Relaxed structures: amorphous Ge33Si8S30Se29

A learned potential made each cell by melting and quenching, and DFT then relaxed it at 0 K.

A cell of the glass, with its volume free (33 Ge, 30 S, 29 Se and 8 Si atoms), relaxed in r2SCAN+rVV10:
100
Lattice="13.7384 0 0 0 13.7384 0 0 0 13.7384" pbc="T T T"
Ge 9.618 5.612 0.065
Se 2.355 2.696 0.155
Si 12.552 7.519 0.228
S 4.33 9.628 0.417
Ge 0.566 12.93 0.444
S 9.124 3.374 0.487
S 0.824 7.896 0.749
Se 11.254 9.399 0.672
Ge 2.656 0.455 0.907
Se 4.281 5.923 0.945
Se 11.785 5.675 1.287
Se 8.155 12.35 1.313
Se 7.783 6.7 1.402
Ge 3.967 3.644 1.625
Se 5.969 2.387 1.778
S 11.241 0.312 2.226
Ge 1.339 5.493 2.739
Ge 12.178 10.119 2.734
Ge 0.191 11.842 2.694
Ge 4.538 7.636 2.945
Ge 8.63 9.361 2.945
Si 9.68 12.821 2.945
Se 2.171 10.552 3.059
Se 2.927 0.3 3.281
Ge 6.848 12.57 3.317
Ge 5.25 0.709 3.386
S 13.7 2.509 3.362
S 3.064 3.82 3.653
Ge 8.12 6.203 3.681
S 8.75 4.05 3.933
S 10.401 10.985 3.917
Ge 12.332 0.96 4.124
S 12.803 8.463 4.117
Ge 13.094 4.561 4.2
Se 6.46 10.465 4.37
Se 2.464 6.96 4.451
Ge 1.188 8.996 4.508
S 8.497 13.609 4.503
Se 5.979 6.586 4.741
Se 9.5 7.806 4.667
Ge 5.326 3.882 4.774
Se 13.656 12.87 4.832
Ge 10.759 4.007 4.977
S 5.739 1.384 5.438
Se 10.97 1.764 5.83
Ge 3.322 1.531 6.429
S 0.116 4.823 6.389
Se 3.683 4.188 6.717
Se 1.669 9.675 6.742
Ge 6.684 11.456 6.84
S 10.322 5.045 6.895
Se 3.859 12.422 7.161
Si 12.278 5.591 7.547
Se 11.745 7.861 7.631
Se 9.025 10.27 7.659
S 12.259 11.508 7.737
S 1.127 1.402 7.85
Se 5.609 9.519 7.934
Ge 13.397 9.523 7.964
S 8.013 6.755 8.184
Ge 4.553 0.591 8.477
S 6.91 3.422 8.532
Ge 1.73 12.876 8.547
Se 8.889 0.228 8.621
Ge 4.932 4.459 8.675
Si 7.581 8.764 8.697
S 1.286 6.592 9.001
S 4.8 6.678 9.008
S 12.318 4.659 9.482
Ge 9.092 11.801 9.556
Ge 6.734 0.177 9.753
Si 12.539 11.525 9.842
Ge 1.409 1.964 10.062
Si 3.034 6.227 10.093
S 0.273 9.994 10.073
S 3.091 0.25 10.278
Ge 8.611 6.532 10.367
S 9.576 3.045 10.483
Se 3.487 3.942 10.511
S 13.197 13.482 10.467
Si 7.458 3.318 10.634
S 8.088 8.693 10.791
Se 7.114 11.801 10.838
Ge 0.159 5.718 10.865
S 10.752 10.989 10.867
S 3.974 10.565 11.016
Ge 10.682 5.471 11.396
S 6.556 1.637 11.538
Se 6.908 5.264 11.638
Se 12.199 7.562 11.658
S 2.757 7.404 11.84
Ge 4.961 8.683 12.088
Se 10.142 0 12.647
Ge 12.525 0.241 12.608
Ge 10.213 2.379 12.601
Se 12.584 2.634 12.688
Si 3.462 11.138 12.963
S 1.296 11.22 12.966
Ge 1.839 5.929 13.539
Se 4.472 13.118 13.586

A cell of the glass, with its volume free (33 Ge, 30 S, 29 Se and 8 Si atoms), relaxed in r2SCAN+rVV10:
100
Lattice="13.9477 0 0 0 13.9477 0 0 0 13.9477" pbc="T T T"
Se 6.407 0.23 0.163
Se 11.327 8.09 0.176
Se 3.096 5.483 0.308
S 6.253 7.734 0.511
Si 13.139 9.157 0.942
Ge 4.319 13.282 0.873
Ge 7.708 10.842 1.285
S 0.392 12.896 1.435
Ge 12.214 13.856 1.442
Se 9.105 5.706 1.601
S 0.771 7.834 1.594
Ge 7.435 3.949 1.672
Ge 0.327 3.13 2.055
Si 7.513 0.251 2.178
Se 8.855 2.101 2.232
Ge 7.688 7.54 2.176
S 8.87 12.601 2.402
S 11.92 3.402 2.533
S 8.879 9.307 2.688
S 12.462 10.242 2.729
S 5.599 4.225 2.918
Se 2.045 10.711 2.981
Ge 4.606 12.731 3.306
Se 5.664 10.596 3.404
Se 6.096 0.5 3.945
Se 0.378 1.099 3.949
Ge 11.739 1.534 3.99
Ge 3.732 9.115 4.033
Si 0.123 10.073 4.104
Se 1.074 4.717 4.176
Ge 12.086 5.062 4.304
Se 6.917 7.323 4.478
Ge 2.561 12.574 4.718
S 9.545 4.828 4.784
Ge 6.056 5.095 4.919
S 0.345 8.113 4.915
Ge 9.479 7.159 5.118
Ge 0.524 2.909 5.499
S 3.946 5.56 5.496
S 13.741 11.438 5.727
Se 12.175 3.218 6.046
S 3.483 10.595 6.009
Ge 10.046 13.367 6.389
S 6.856 3.944 6.587
Ge 13.277 8.355 6.91
Ge 9.105 4.443 7.064
Ge 1.534 10.79 7.086
Se 11.301 9.631 7.163
S 9.055 1.405 7.395
Se 1.607 1.924 7.395
Se 12.409 6.243 7.532
Se 8.529 7.043 7.52
Ge 7.166 10.674 7.541
Ge 4.003 5.717 7.704
S 5.641 12.582 7.712
S 12.002 13.848 7.685
Se 1.682 5.846 8.228
S 5.063 7.575 8.248
S 8.981 12.095 8.246
Ge 10.645 7.647 8.352
S 0.894 9.104 8.357
S 1.993 12.563 8.373
Si 10.762 1.216 8.697
S 4.444 3.841 8.847
Ge 2.2 3.644 8.913
Si 4.014 12.274 9.026
Ge 7.675 13.844 9.276
S 11.55 3.075 9.388
Ge 7.846 10.121 10.02
S 4.12 10.394 10.134
Se 7.86 3.983 10.169
Se 12.08 11.088 10.315
Ge 4.657 7.78 10.513
S 9.892 0.581 10.604
Se 10.801 7.541 10.687
S 4.182 13.639 10.671
Ge 9.832 2.897 10.84
S 6.973 8.132 10.961
Ge 10.172 9.849 11.105
Se 1.583 3.383 11.216
Ge 13.589 5.187 11.315
S 7.277 11.87 11.459
Se 1.275 7.197 11.726
Ge 5.026 11.802 11.665
Ge 3.205 5.47 11.786
S 0.542 13.047 11.799
Si 12.953 11.643 12.347
Ge 8.117 5.041 12.386
Se 10.21 3.866 12.907
Ge 8.092 7.596 12.983
S 0.236 10.197 13.362
Se 6.417 3.751 13.501
Ge 9.808 9.991 13.6
Se 11.141 12.303 13.585
Si 0.813 0.105 13.69
Se 4.064 11.166 13.679
Se 13.066 1.629 13.76
Se 13.273 5.121 13.8
Se 2.897 1.057 13.873
Si 1.11 6.471 13.915

A cell of the glass, with its volume free (33 Ge, 30 S, 29 Se and 8 Si atoms), relaxed in r2SCAN+rVV10:
100
Lattice="13.8105 0 0 0 13.8105 0 0 0 13.8105" pbc="T T T"
Ge 5.843 7.354 0.028
S 1.292 13.128 0.016
S 8.763 9.991 0.093
S 6.908 2.005 0.173
Ge 7.404 4.234 0.199
Se 3.151 2.388 0.64
Se 1.296 5.765 0.588
Si 10.559 10.954 0.691
Ge 12.86 7.615 0.789
Se 4.054 8.766 0.763
S 12.703 1.672 1.276
Ge 3.217 13.714 1.359
Se 10.56 5.957 1.764
S 7.097 7.484 1.847
Ge 13.541 13.39 1.753
S 10.113 12.624 1.907
S 11.676 9.74 1.997
S 6.043 11.037 2.189
Ge 7.979 9.836 2.449
Ge 8.137 5.429 2.47
Si 1.61 5.866 2.79
Ge 10.523 2.509 3.143
Ge 11.951 11.892 3.229
Se 5.057 3.083 3.377
S 3.578 6.489 3.417
Se 1.238 0.567 3.452
Se 13.76 7.263 3.667
S 1.615 3.963 3.761
Ge 11.655 6.033 3.827
S 7.346 0.321 3.994
Se 2.561 10.69 4.231
Ge 5.142 11.631 4.255
Si 3.568 4.563 4.405
S 8.663 3.547 4.637
Se 11.177 0.73 4.806
Ge 6.796 2.336 4.819
Se 11.884 3.884 4.836
S 10.532 7.479 5.147
Ge 1.882 12.84 5.147
Se 9.553 11.264 5.268
Ge 9.094 13.587 5.313
S 6.18 9.817 5.428
Se 6.431 6.334 5.512
Ge 2.216 8.793 6.006
S 3.561 0.104 6.184
Ge 4.825 8.086 6.166
S 3.446 4.597 6.524
S 12.852 9.732 6.49
Si 12.017 7.76 6.62
Ge 9.869 3.277 6.727
Se 13.591 6.17 6.854
Ge 5.637 4.716 7.045
Se 0.378 12.97 6.957
Se 6.374 2.44 7.125
S 9.049 5.352 7.504
Si 9.377 11.532 7.541
Se 8.473 13.64 7.636
Ge 6.127 10.788 7.712
S 2.569 10.213 7.808
Si 2.224 0.241 7.882
S 8.304 9.874 8.206
S 11.121 7.88 8.633
Se 5.612 8.434 8.566
Ge 12.253 9.934 8.634
Se 1.655 2.29 8.658
S 11.065 11.782 8.846
Ge 12.852 6.136 9.149
S 5.965 5.21 9.187
S 11.717 4.169 9.255
Si 8.097 4.851 9.312
Ge 3.388 8.818 9.337
Se 2.595 6.623 9.442
S 3.091 13.193 9.602
Se 8.464 2.763 10.222
Se 0.185 10.14 10.2
Ge 2.582 1.342 10.706
S 4.58 2.547 10.924
S 8.782 6.139 10.88
Se 7.269 11.865 10.929
Si 12.594 3.416 11.028
Ge 0.653 6.767 10.997
Se 12.541 1.158 11.147
Ge 8.604 9.907 11.315
Se 3.236 10.191 11.301
Se 0.857 4.272 11.363
S 6.482 8.442 11.913
Ge 8.971 4.218 12.043
Ge 12.809 9.759 12.257
Se 11.501 7.858 12.352
Ge 5.226 10.192 12.725
S 11.654 11.635 12.765
Se 4.453 13.273 12.802
Ge 1.101 1.64 12.92
Se 11.291 4.02 12.886
Ge 2.263 7.892 12.917
Ge 4.918 1.777 12.957
Se 5.383 5.194 13.089
Ge 11.121 1.374 13.326
Ge 6.734 12.251 13.339
S 0.657 9.458 13.806

A cell of the glass, with its volume free (33 Ge, 30 S, 29 Se and 8 Si atoms), relaxed in r2SCAN+rVV10:
100
Lattice="13.9034 0 0 0 13.9034 0 0 0 13.9034" pbc="T T T"
Ge 7.21 1.868 0.003
S 10.631 4.538 0.079
Ge 1.465 8.034 0.333
S 3.454 2.807 0.405
Si 5.514 12.898 0.424
S 6.511 11.062 0.947
S 8.811 1.526 1.537
Ge 5.362 2.31 1.521
Ge 9.494 3.634 1.808
S 0.601 4.351 1.761
Ge 13.074 2.548 1.893
Se 7.669 5.136 2.019
Se 11.988 10.162 2.122
Ge 9.767 11.514 2.121
Si 2.536 3.557 2.181
Se 11.281 13.541 2.346
Se 5.298 0.073 2.389
S 0.878 12.8 2.742
Se 3.857 5.282 2.972
Si 12.808 12.093 3.13
Se 11.343 3.415 3.315
Ge 5.903 3.959 3.31
Ge 0.483 1.04 3.422
Se 6.574 8.295 3.474
S 2.483 2.023 3.674
S 3.729 10.324 3.723
Se 0.348 8.835 3.959
Se 10.534 7.11 4.094
Ge 1.223 6.458 4.353
Ge 8.641 8.498 4.539
Se 9.333 10.799 4.682
Ge 7.248 12.219 4.728
Ge 5.722 10.155 4.831
Ge 2.245 9.503 5.128
Se 9.92 0.572 5.235
S 12.588 11.585 5.189
S 6.587 1.464 5.369
S 8.848 4.173 5.407
S 13.448 5.189 5.471
Se 13.799 1.223 5.751
Ge 6.117 3.69 5.94
Si 9.58 6.101 5.922
Ge 12.03 13.585 5.992
S 4.141 12.985 6.12
Se 2.668 7.415 6.3
S 8.322 7.661 6.607
Se 3.374 3.436 6.718
Ge 10.488 3.017 6.758
Ge 5.753 0.266 7.011
Se 5.361 9.529 7.091
Se 1.689 10.838 7.058
Ge 12.815 6.035 7.359
Se 7.469 12.435 7.431
Ge 9.301 0.14 7.505
Se 12.786 8.422 7.473
S 10.637 5.543 7.733
Ge 4.051 11.486 7.964
S 5.866 5.87 8.067
Se 11.396 13.126 8.236
Ge 1.454 8.599 8.271
Ge 3.521 5.614 8.415
Se 8.867 2.166 8.543
Ge 3.416 2.229 8.719
S 5.366 1.105 9.027
Se 1.512 0.952 9.24
Se 0.01 5.143 9.297
Ge 6.309 7.687 9.611
Se 9.766 8.767 9.838
Ge 6.245 4.293 9.882
Ge 12.131 8.377 9.907
Ge 12.576 2.929 10.003
S 3.996 7.819 10.051
S 13.131 10.424 10.38
Se 3.67 3.897 10.475
S 10.714 4.343 10.679
S 2.451 10.882 10.815
Ge 12.745 6.324 11.349
S 5.879 10.824 11.375
S 6.498 6.062 11.468
Si 0.828 9.801 11.61
Ge 1.956 1.352 11.715
Se 1.154 7.531 11.704
Ge 4.191 6.494 11.937
Se 0.181 3.355 12.086
Si 9.697 9.275 12.062
S 7.949 3.051 12.163
Se 9.241 11.542 12.281
S 10.916 1.329 12.434
Si 10.059 3.285 12.376
Ge 3.937 10.642 12.484
S 6.627 13.899 12.81
Si 7.299 10.53 12.949
Se 0.282 13.731 12.895
S 7.976 8.521 13.096
S 11.432 8.627 13.08
Ge 12.919 1.71 13.401
Ge 12.186 10.855 13.562
S 0.672 10.281 13.707
S 3.53 12.464 13.703
Se 3.911 8.686 13.831

A cell of the glass, with its volume free (33 Ge, 30 S, 29 Se and 8 Si atoms), relaxed in r2SCAN+rVV10:
100
Lattice="13.8054 0 0 0 13.8054 0 0 0 13.8054" pbc="T T T"
S 11.635 2.448 0.098
Ge 7.846 5.65 0.361
Se 8.341 7.964 0.358
Ge 1.291 9.46 0.46
Se 12.79 12.469 0.493
Se 2 1.387 0.551
S 1.162 7.194 0.704
Si 4.055 0.501 0.947
Si 9.729 2.638 0.902
S 5.86 5.215 1.174
Ge 5.848 11.165 1.34
Ge 4.54 7.125 1.621
S 9.438 4.671 1.726
S 5.38 1.614 2.12
S 1.049 4.193 2.229
S 10.4 9.798 2.21
Se 3.676 12.375 2.2
Ge 12.194 11.156 2.368
S 9.56 1.284 2.508
Si 1.321 2.118 2.608
Se 6.1 9.013 2.652
Se 0.523 10.128 2.782
S 13.294 1.1 3.075
Se 7.586 12.507 3.056
S 12.31 6.366 3.264
Ge 9.474 11.174 3.727
Ge 8.026 4.322 3.793
Ge 4.683 0.335 3.958
Ge 13.523 4.637 3.993
S 11.381 12.351 4.074
Ge 9.797 2.554 4.392
Se 2.619 1.82 4.466
Se 8.639 6.619 4.473
Ge 12.298 2.586 4.632
Se 3.019 8.624 4.565
Se 4.877 5.292 4.824
Ge 5.176 9.86 4.836
Ge 10.907 6.565 5.021
Ge 0.216 8.899 5.327
Ge 0.603 0.203 5.391
Ge 6.741 12.018 5.383
Se 8.561 10.35 5.695
Se 1.196 5.21 5.801
S 9.204 0.883 5.913
Ge 3.822 7.013 6.085
Se 11.41 8.66 6.074
S 0.206 11.002 6.173
Se 5.384 1.924 6.364
S 13.116 1.763 6.508
S 11.325 4.898 6.456
Se 5.953 8.206 6.698
Ge 5.726 4.24 6.767
Se 3.818 11.295 7.145
Ge 7.654 1.813 7.207
Se 8.064 4.163 7.18
Ge 13.216 5.818 7.34
Ge 12.867 8.219 8.107
Ge 1.491 10.942 8.146
S 1.118 13.365 8.173
Ge 3.188 6.237 8.408
Ge 4.929 9.678 8.389
S 5.135 5.172 8.698
S 11.27 13.131 8.834
S 8.85 10.888 8.916
Se 13.262 4.298 9.203
S 5.021 13.497 9.237
S 2.818 2.558 9.331
Ge 6.85 0.965 9.457
Se 10.935 7.475 9.503
Se 3.407 8.266 9.646
Ge 1.717 4.49 9.718
Ge 6.964 10.096 9.873
Ge 1.767 0.637 10.003
Si 9.617 12.513 10.058
Se 7.292 7.766 10.332
S 10.073 2.665 10.409
S 6.515 2.851 10.612
Si 12.3 12.821 10.685
S 13.536 11.102 10.757
S 8.101 13.691 10.914
S 0.386 7.88 11.109
Ge 3.756 13.332 11.155
Se 13.614 0.783 11.434
Si 12.059 7.636 11.433
Se 3.052 11.085 11.506
Si 8.401 3.044 11.613
Ge 12.012 3.197 11.679
S 10.628 12.47 11.943
Se 8.597 5.283 11.972
Se 2.051 4.77 12.085
Se 6.882 10.868 12.139
Ge 6.754 8.52 12.501
Si 0.552 6.392 12.637
Se 12.124 5.781 12.83
S 5.032 0.297 12.865
Se 11.25 9.212 12.875
Ge 13.223 10.526 12.942
S 4.598 7.962 13.118
S 8.079 2.08 13.493
Ge 3.774 10.2 13.675

A cell of the glass, with its volume free (33 Ge, 30 S, 29 Se and 8 Si atoms), relaxed in r2SCAN+rVV10:
100
Lattice="13.9422 0 0 0 13.9422 0 0 0 13.9422" pbc="T T T"
Si 9.778 3.176 0
Se 7.905 12.911 0.069
Se 3.346 8.425 0.203
Ge 13.659 9.867 0.231
Ge 11.534 11.333 0.224
Ge 0.51 13.333 0.17
Ge 13.08 5.505 0.306
Ge 5.053 13.738 0.488
Ge 2.73 2.432 0.559
S 11.718 3.229 0.632
Se 7.932 9.236 0.761
S 2.443 0.252 1.039
Ge 3.557 5.882 1.016
Se 11.265 7.26 1.01
Se 6.05 5.677 1.101
S 4.867 11.429 1.121
S 8.204 2.544 1.32
Si 6.924 11.27 1.356
S 12.725 12.984 1.677
Ge 6.246 7.729 2.161
S 3.378 3.346 2.493
Ge 3.966 8.863 2.609
Se 13.802 5.086 2.715
S 13.825 9.528 2.689
Ge 11.842 8.401 2.927
Si 8.555 9.494 3.006
S 3.424 6.671 3.305
Ge 0.128 11.897 3.323
Ge 8.949 2.267 3.398
S 10.527 10.151 3.372
Ge 2.65 11.241 3.442
S 7.494 11.305 3.407
Se 11.151 1.45 3.687
Ge 1.45 3.573 3.651
S 7.872 7.722 3.866
Se 7.144 0.823 3.98
Se 3.989 13.244 4.025
Se 0.633 1.434 4.25
Ge 1.188 6.771 4.252
S 8.735 4.184 4.561
Se 11.644 6.727 4.671
S 12.995 12.395 5.293
Ge 2.631 0.636 5.367
S 1.659 4.802 5.442
Se 1.994 10.247 5.672
S 4.085 2.286 5.887
Ge 10.96 1.297 6.073
Ge 7.651 0.268 6.24
Ge 9.251 3.063 6.407
Se 9.741 13.21 6.536
Si 11.495 7.834 6.607
S 11.126 9.906 6.582
Si 0.7 11.842 6.557
S 6.045 12.761 6.754
Se 1.87 13.646 7.382
S 7.49 2.163 7.466
S 5.144 4.963 7.488
S 9.674 6.923 7.535
Si 3.915 3.226 7.774
Se 7.56 9.588 7.802
Ge 12.803 1.539 7.935
S 13.142 7.742 7.938
Ge 10.151 4.638 8.064
Se 12.544 4.203 8.256
Si 12.348 9.707 8.33
Se 2.986 7.873 8.356
S 2.147 4.24 8.5
Si 3.642 5.806 8.738
Se 13.86 11.338 8.686
Ge 6.549 11.656 8.652
Se 4.262 11.336 9.101
Ge 9.121 8.568 9.239
S 11.074 0.867 9.366
Se 4.506 1.891 9.535
Se 8.961 3.966 9.94
Se 7.982 12.88 10.117
Se 10.983 9.686 10.166
Se 1.029 0.834 10.674
Ge 12.689 3.997 10.712
Se 4.423 5.684 10.939
Ge 3.104 8.183 10.869
Ge 3.597 3.424 11.148
Se 8.254 7.506 11.147
Ge 11.485 1.866 11.32
S 11.917 6.046 11.303
Ge 1.127 3.141 11.376
Ge 9.698 5.635 11.427
S 0.978 7.74 11.419
Ge 3.909 10.745 11.457
Se 6.217 9.935 11.889
Se 12.066 12.228 11.86
Ge 6.723 12.218 12.003
S 4.748 13.283 12.11
Ge 13.188 0.317 12.214
S 9.514 1.728 12.365
Se 4.665 2.82 13.209
S 8.913 5.084 13.407
S 0.84 3.221 13.653
Ge 0.943 7.673 13.752
S 1.451 11.326 13.872
